Relaxed structures from a DFT study of Al at the Σ3 (112)[1-10] symmetric tilt grain boundary in fcc Ir

They can include metastable forms and reference structures, such as a clean host or a free molecule. Learned potentials proposed many of the starting structures, and made any amorphous part.

A slab (1 Al and 128 Ir atoms), relaxed in r2SCAN with the first 16 atoms held:
129
Lattice="5.4376 6.6597 0 -5.4376 6.6597 0 0 0 37.24" pbc="T T F"
Ir -2.042 2.775 17.245
Ir 0.677 2.776 17.245
Ir -2.042 9.435 17.245
Ir 0.677 9.435 17.245
Ir -3.402 4.942 18.081
Ir -0.683 4.942 18.081
Ir 2.036 4.942 18.081
Ir -0.683 11.602 18.081
Ir -0.683 1.612 19.157
Ir -3.402 8.273 19.157
Ir -0.683 8.272 19.157
Ir 2.036 8.272 19.157
Ir -4.761 6.105 19.993
Ir -2.042 6.105 19.993
Ir 0.677 6.106 19.993
Ir 3.396 6.105 19.993
Al 2.033 2.96 5.828
Ir -2.049 5.097 6.486
Ir 0.666 5.056 6.464
Ir 3.4 5.055 6.465
Ir 0.678 11.757 6.486
Ir -3.403 7.263 7.074
Ir -0.673 7.219 7.195
Ir 2.033 7.207 7.189
Ir 4.74 7.219 7.194
Ir -2.057 2.766 7.843
Ir 0.686 9.426 7.842
Ir 0.623 2.765 7.882
Ir -1.994 9.425 7.883
Ir -3.405 4.983 8.72
Ir -0.692 4.983 8.705
Ir 2.032 4.986 8.717
Ir -0.68 11.643 8.706
Ir -4.756 7.243 9.497
Ir -2.054 7.242 9.498
Ir 0.667 7.236 9.511
Ir 3.398 7.237 9.511
Ir 2.033 2.784 10.24
Ir 2.034 9.437 10.241
Ir -0.701 2.787 10.257
Ir -0.67 9.447 10.257
Ir -2.047 4.992 11.049
Ir 0.674 4.99 11.04
Ir 3.394 4.99 11.04
Ir 0.677 11.653 11.048
Ir -3.403 7.211 11.837
Ir -0.686 7.207 11.848
Ir 2.034 7.212 11.841
Ir 4.755 7.207 11.847
Ir -2.047 2.783 12.594
Ir 0.674 2.787 12.587
Ir -2.041 9.446 12.587
Ir 0.68 9.443 12.594
Ir -3.404 5.007 13.406
Ir -0.685 5.004 13.408
Ir 2.034 5.005 13.406
Ir -0.685 11.664 13.408
Ir -4.76 7.215 14.21
Ir -2.043 7.215 14.21
Ir 0.674 7.213 14.207
Ir 3.397 7.213 14.208
Ir -0.683 2.77 14.92
Ir 2.035 2.768 14.919
Ir -0.684 9.431 14.92
Ir 2.035 9.429 14.922
Ir -2.043 5.003 15.78
Ir 0.677 5.003 15.78
Ir 3.396 5.003 15.78
Ir 0.678 11.663 15.781
Ir -3.402 7.197 16.605
Ir -0.683 7.197 16.603
Ir 2.036 7.196 16.603
Ir 4.755 7.198 16.603
Ir -0.683 3.867 20.628
Ir 2.036 3.867 20.629
Ir -0.683 10.527 20.629
Ir 2.036 10.527 20.628
Ir 0.677 1.673 21.456
Ir -2.042 8.333 21.456
Ir 0.677 8.333 21.456
Ir 3.396 8.333 21.456
Ir -3.402 6.102 22.32
Ir -0.683 6.102 22.32
Ir 2.035 6.102 22.32
Ir 4.754 6.102 22.321
Ir -2.043 3.886 23.021
Ir 0.676 3.886 23.021
Ir -2.042 10.545 23.021
Ir 0.676 10.545 23.022
Ir -0.685 1.677 23.828
Ir -3.404 8.337 23.829
Ir -0.685 8.337 23.828
Ir 2.034 8.337 23.829
Ir -4.762 6.118 24.653
Ir -2.043 6.118 24.653
Ir 0.676 6.119 24.653
Ir 3.395 6.119 24.653
Ir -0.684 3.882 25.384
Ir 2.034 3.882 25.384
Ir -0.684 10.542 25.384
Ir 2.035 10.542 25.384
Ir 0.675 1.663 26.196
Ir -2.044 8.323 26.196
Ir 0.675 8.323 26.196
Ir 3.394 8.323 26.196
Ir -3.404 6.118 27.006
Ir -0.685 6.118 27.006
Ir 2.034 6.118 27.006
Ir 4.752 6.118 27.006
Ir -2.045 3.913 27.709
Ir 0.673 3.913 27.709
Ir -2.045 10.573 27.709
Ir 0.674 10.573 27.709
Ir -0.686 1.656 28.522
Ir -3.405 8.316 28.522
Ir -0.686 8.316 28.522
Ir 2.033 8.316 28.522
Ir -4.763 6.099 29.402
Ir -2.045 6.099 29.402
Ir 0.674 6.099 29.402
Ir 3.393 6.099 29.402
Ir -0.685 3.9 30.027
Ir 2.034 3.9 30.027
Ir -0.685 10.56 30.027
Ir 2.034 10.56 30.027
Ir 0.674 1.77 30.742
Ir -2.045 8.43 30.742
Ir 0.674 8.43 30.742
Ir 3.393 8.43 30.742

A slab (1 Al and 127 Ir atoms), relaxed in r2SCAN with the first 16 atoms held:
128
Lattice="5.4376 6.6597 0 -5.4376 6.6597 0 0 0 37.24" pbc="T T F"
Ir -2.042 2.775 17.245
Ir 0.677 2.776 17.245
Ir -2.042 9.435 17.245
Ir 0.677 9.435 17.245
Ir -3.402 4.942 18.081
Ir -0.683 4.942 18.081
Ir 2.036 4.942 18.081
Ir -0.683 11.602 18.081
Ir -0.683 1.612 19.157
Ir -3.402 8.273 19.157
Ir -0.683 8.272 19.157
Ir 2.036 8.272 19.157
Ir -4.761 6.105 19.993
Ir -2.042 6.105 19.993
Ir 0.677 6.106 19.993
Ir 3.396 6.105 19.993
Ir -2.045 5.099 6.495
Ir 0.674 5.099 6.495
Ir 3.393 5.099 6.495
Ir 0.674 11.758 6.495
Ir -3.404 7.229 7.211
Ir -0.685 7.229 7.211
Ir 2.033 7.229 7.211
Ir 4.752 7.229 7.211
Ir -2.045 2.769 7.836
Ir 0.674 2.769 7.836
Ir -2.045 9.428 7.837
Ir 0.674 9.428 7.837
Ir -3.405 4.985 8.716
Ir -0.686 4.985 8.716
Ir 2.033 4.985 8.716
Ir -0.686 11.644 8.716
Ir -4.764 7.242 9.528
Ir -2.045 7.242 9.529
Ir 0.674 7.242 9.529
Ir 3.392 7.242 9.528
Ir -0.685 2.787 10.232
Ir 2.033 2.787 10.233
Ir -0.685 9.447 10.232
Ir 2.033 9.447 10.233
Ir -2.044 4.992 11.042
Ir 0.675 4.992 11.042
Ir 3.394 4.992 11.042
Ir 0.675 11.652 11.042
Ir -3.403 7.211 11.854
Ir -0.684 7.211 11.854
Ir 2.035 7.211 11.854
Ir 4.753 7.211 11.854
Ir -2.043 2.788 12.585
Ir 0.676 2.788 12.585
Ir -2.043 9.447 12.585
Ir 0.676 9.447 12.585
Ir -3.404 5.007 13.409
Ir -0.685 5.006 13.41
Ir 2.034 5.007 13.409
Ir -0.685 11.666 13.409
Ir -4.761 7.215 14.216
Ir -2.042 7.215 14.216
Ir 0.676 7.215 14.216
Ir 3.395 7.215 14.216
Ir -0.683 2.771 14.918
Ir 2.036 2.771 14.917
Ir -0.683 9.431 14.918
Ir 2.035 9.431 14.917
Ir -2.042 5.003 15.782
Ir 0.677 5.003 15.782
Ir 3.396 5.003 15.782
Ir 0.677 11.663 15.782
Ir -3.402 7.197 16.609
Ir -0.683 7.197 16.609
Ir 2.036 7.196 16.609
Ir 4.755 7.196 16.609
Ir -0.683 3.866 20.641
Ir 2.035 3.866 20.631
Ir -0.683 10.527 20.63
Ir 2.036 10.525 20.631
Ir 0.676 1.673 21.459
Ir -2.041 8.333 21.457
Ir 0.676 8.334 21.457
Ir 3.397 8.332 21.459
Ir -3.403 6.1 22.315
Ir -0.683 6.1 22.317
Ir 2.036 6.1 22.315
Ir 4.754 6.096 22.317
Ir -2.044 3.884 23.03
Ir 0.678 3.884 23.03
Ir -2.041 10.542 23.022
Ir 0.675 10.542 23.022
Ir -0.685 1.669 23.836
Ir -3.404 8.331 23.826
Ir -0.685 8.336 23.835
Ir 2.035 8.331 23.826
Ir -2.044 6.119 24.647
Ir 0.676 6.119 24.647
Ir -4.762 6.111 24.653
Ir 3.394 6.111 24.653
Ir -0.685 3.891 25.395
Ir 2.025 3.88 25.37
Ir -0.685 10.545 25.395
Ir 2.043 10.54 25.368
Ir 0.674 1.667 26.198
Ir -2.043 8.326 26.192
Ir 0.674 8.326 26.192
Ir 3.394 8.327 26.199
Ir -3.403 6.116 27.002
Ir -0.685 6.105 26.996
Ir 2.032 6.116 27.002
Ir 4.752 6.108 27.014
Ir -2.054 3.915 27.706
Ir 0.681 3.913 27.706
Ir -2.033 10.56 27.738
Ir 0.662 10.559 27.737
Ir -0.687 1.656 28.529
Ir -3.392 8.315 28.535
Ir -0.686 8.317 28.508
Ir 2.02 8.316 28.534
Ir -4.758 6.11 29.365
Ir -2.048 6.095 29.383
Ir 0.677 6.095 29.383
Ir 3.389 6.108 29.366
Ir -0.685 3.9 30.039
Ir 1.994 3.883 30.033
Ir 2.071 10.543 30.033
Al -0.685 10.657 30.12
Ir -1.99 8.505 30.739
Ir 0.62 8.501 30.738
Ir 0.665 1.764 30.76
Ir 3.401 8.425 30.76

A slab (1 Al and 127 Ir atoms), relaxed in r2SCAN with the first 16 atoms held:
128
Lattice="5.4376 6.6597 0 -5.4376 6.6597 0 0 0 37.24" pbc="T T F"
Ir -2.042 2.775 17.245
Ir 0.677 2.776 17.245
Ir -2.042 9.435 17.245
Ir 0.677 9.435 17.245
Ir -3.402 4.942 18.081
Ir -0.683 4.942 18.081
Ir 2.036 4.942 18.081
Ir -0.683 11.602 18.081
Ir -0.683 1.612 19.157
Ir -3.402 8.273 19.157
Ir -0.683 8.272 19.157
Ir 2.036 8.272 19.157
Ir -4.761 6.105 19.993
Ir -2.042 6.105 19.993
Ir 0.677 6.106 19.993
Ir 3.396 6.105 19.993
Ir -2.045 5.098 6.496
Ir 0.674 5.098 6.496
Ir 3.393 5.098 6.496
Ir 0.674 11.758 6.496
Ir -3.404 7.228 7.212
Ir -0.685 7.228 7.212
Ir 2.034 7.228 7.212
Ir 4.752 7.228 7.212
Ir -2.045 2.768 7.837
Ir 0.674 2.768 7.837
Ir -2.045 9.428 7.837
Ir 0.674 9.428 7.837
Ir -3.405 4.984 8.717
Ir -0.686 4.984 8.717
Ir 2.033 4.984 8.717
Ir -0.686 11.644 8.717
Ir -4.764 7.242 9.529
Ir -2.045 7.242 9.529
Ir 0.674 7.242 9.529
Ir 3.392 7.242 9.529
Ir -0.685 2.786 10.233
Ir 2.034 2.787 10.233
Ir -0.685 9.446 10.233
Ir 2.034 9.446 10.233
Ir -2.044 4.992 11.042
Ir 0.675 4.992 11.043
Ir 3.394 4.992 11.042
Ir 0.675 11.651 11.043
Ir -3.403 7.211 11.855
Ir -0.685 7.211 11.855
Ir 2.035 7.211 11.855
Ir 4.753 7.211 11.855
Ir -2.043 2.788 12.585
Ir 0.676 2.788 12.586
Ir -2.043 9.447 12.585
Ir 0.676 9.447 12.586
Ir -3.404 5.006 13.41
Ir -0.685 5.006 13.41
Ir 2.034 5.006 13.409
Ir -0.685 11.666 13.41
Ir -4.761 7.215 14.217
Ir -2.042 7.215 14.217
Ir 0.676 7.215 14.217
Ir 3.395 7.215 14.217
Ir -0.683 2.771 14.918
Ir 2.035 2.772 14.918
Ir -0.683 9.431 14.918
Ir 2.035 9.431 14.918
Ir -2.042 5.003 15.782
Ir 0.677 5.003 15.782
Ir 3.396 5.003 15.782
Ir 0.677 11.662 15.782
Ir -3.402 7.196 16.61
Ir -0.683 7.196 16.61
Ir 2.036 7.197 16.61
Ir 4.755 7.197 16.609
Ir -0.683 3.867 20.629
Ir 2.037 3.867 20.629
Ir -0.684 10.527 20.629
Ir 2.036 10.526 20.629
Ir 0.676 1.672 21.456
Ir -2.042 8.332 21.456
Ir 0.679 8.332 21.456
Ir 3.396 8.333 21.463
Ir -3.402 6.101 22.32
Ir -0.685 6.101 22.32
Ir 2.036 6.102 22.32
Ir 4.753 6.102 22.32
Ir -2.043 3.884 23.02
Ir 0.675 3.886 23.019
Ir -2.043 10.541 23.018
Ir 0.676 10.546 23.019
Ir -0.68 1.673 23.837
Ir -3.4 8.337 23.829
Ir -0.689 8.337 23.828
Ir 2.029 8.333 23.838
Ir -4.761 6.114 24.651
Ir -2.043 6.119 24.657
Ir 0.675 6.113 24.651
Ir 3.394 6.117 24.656
Ir -0.682 3.884 25.38
Ir 2.036 3.879 25.384
Ir -0.686 10.539 25.384
Ir 2.032 10.544 25.38
Ir 0.664 1.662 26.174
Ir -2.044 8.328 26.195
Ir 0.684 8.322 26.174
Ir 3.393 8.328 26.21
Ir -3.401 6.119 27.007
Ir -0.69 6.118 27.007
Ir 2.031 6.119 27.005
Ir 4.755 6.12 27.005
Ir -2.045 3.904 27.704
Ir 0.676 3.909 27.707
Ir -2.046 10.562 27.728
Ir 0.671 10.569 27.707
Ir -0.667 1.666 28.519
Ir -3.393 8.308 28.532
Ir -0.697 8.307 28.529
Ir 2.013 8.326 28.519
Ir -4.756 6.111 29.39
Ir -2.045 6.099 29.393
Ir 0.667 6.111 29.389
Ir 3.392 6.097 29.411
Ir -0.665 3.905 30.024
Ir 2.032 3.924 30.019
Ir -0.686 10.583 30.019
Ir 2.013 10.565 30.023
Ir 3.392 8.444 30.739
Ir 0.632 1.766 30.751
Al -2.045 8.41 30.762
Ir 0.714 8.427 30.751

A slab (128 Ir atoms), relaxed in r2SCAN with the first 16 atoms held:
128
Lattice="5.4376 6.6597 0 -5.4376 6.6597 0 0 0 37.24" pbc="T T F"
Ir -2.042 2.775 17.245
Ir 0.677 2.776 17.245
Ir -2.042 9.435 17.245
Ir 0.677 9.435 17.245
Ir -3.402 4.942 18.081
Ir -0.683 4.942 18.081
Ir 2.036 4.942 18.081
Ir -0.683 11.602 18.081
Ir -0.683 1.612 19.157
Ir -3.402 8.273 19.157
Ir -0.683 8.272 19.157
Ir 2.036 8.272 19.157
Ir -4.761 6.105 19.993
Ir -2.042 6.105 19.993
Ir 0.677 6.106 19.993
Ir 3.396 6.105 19.993
Ir -2.044 5.096 6.495
Ir 0.674 5.095 6.495
Ir 3.393 5.095 6.495
Ir 0.674 11.755 6.495
Ir -3.404 7.226 7.212
Ir -0.685 7.226 7.211
Ir 2.034 7.226 7.211
Ir 4.752 7.226 7.211
Ir -2.045 2.766 7.837
Ir 0.674 2.766 7.838
Ir -2.045 9.425 7.837
Ir 0.674 9.425 7.837
Ir -3.405 4.983 8.716
Ir -0.686 4.983 8.716
Ir 2.032 4.982 8.716
Ir -0.686 11.642 8.716
Ir -4.764 7.24 9.528
Ir -2.045 7.24 9.528
Ir 0.674 7.24 9.529
Ir 3.392 7.24 9.529
Ir -0.685 2.785 10.233
Ir 2.034 2.785 10.233
Ir -0.685 9.445 10.233
Ir 2.034 9.445 10.233
Ir -2.044 4.99 11.042
Ir 0.675 4.991 11.042
Ir 3.394 4.991 11.042
Ir 0.675 11.65 11.042
Ir -3.403 7.21 11.854
Ir -0.684 7.21 11.854
Ir 2.034 7.21 11.854
Ir 4.753 7.21 11.854
Ir -2.043 2.787 12.585
Ir 0.676 2.787 12.585
Ir -2.043 9.446 12.585
Ir 0.676 9.446 12.585
Ir -3.404 5.006 13.409
Ir -0.685 5.006 13.409
Ir 2.034 5.006 13.41
Ir -0.685 11.665 13.409
Ir -4.761 7.214 14.216
Ir -2.042 7.214 14.216
Ir 0.676 7.214 14.217
Ir 3.395 7.214 14.217
Ir -0.683 2.771 14.918
Ir 2.035 2.771 14.918
Ir -0.683 9.431 14.918
Ir 2.035 9.431 14.918
Ir -2.042 5.003 15.782
Ir 0.677 5.003 15.782
Ir 3.396 5.003 15.782
Ir 0.677 11.663 15.782
Ir -3.402 7.197 16.609
Ir -0.683 7.196 16.609
Ir 2.036 7.197 16.61
Ir 4.755 7.197 16.609
Ir -0.683 3.867 20.629
Ir 2.036 3.867 20.629
Ir -0.683 10.527 20.629
Ir 2.036 10.527 20.629
Ir 0.677 1.674 21.456
Ir -2.042 8.333 21.456
Ir 0.677 8.333 21.456
Ir 3.396 8.333 21.456
Ir -3.402 6.101 22.321
Ir -0.683 6.102 22.321
Ir 2.035 6.102 22.321
Ir 4.754 6.102 22.321
Ir -2.042 3.885 23.022
Ir 0.676 3.885 23.022
Ir -2.042 10.545 23.022
Ir 0.676 10.545 23.022
Ir -0.685 1.677 23.829
Ir -3.404 8.337 23.829
Ir -0.685 8.337 23.829
Ir 2.034 8.337 23.829
Ir -4.762 6.118 24.653
Ir -2.043 6.118 24.653
Ir 0.676 6.118 24.653
Ir 3.395 6.118 24.653
Ir -0.684 3.881 25.384
Ir 2.034 3.882 25.384
Ir -0.684 10.541 25.384
Ir 2.034 10.541 25.384
Ir 0.675 1.662 26.196
Ir -2.044 8.322 26.196
Ir 0.675 8.322 26.196
Ir 3.394 8.322 26.196
Ir -3.404 6.117 27.006
Ir -0.685 6.117 27.006
Ir 2.034 6.117 27.006
Ir 4.752 6.117 27.006
Ir -2.045 3.912 27.71
Ir 0.674 3.912 27.71
Ir -2.045 10.572 27.71
Ir 0.674 10.572 27.71
Ir -0.686 1.655 28.522
Ir -3.405 8.315 28.522
Ir -0.686 8.315 28.522
Ir 2.032 8.315 28.522
Ir -4.763 6.098 29.402
Ir -2.045 6.098 29.402
Ir 0.674 6.098 29.402
Ir 3.393 6.098 29.402
Ir -0.685 3.899 30.027
Ir 2.033 3.899 30.027
Ir -0.685 10.558 30.027
Ir 2.034 10.558 30.027
Ir 0.674 1.768 30.743
Ir -2.044 8.428 30.743
Ir 0.674 8.428 30.743
Ir 3.393 8.428 30.743
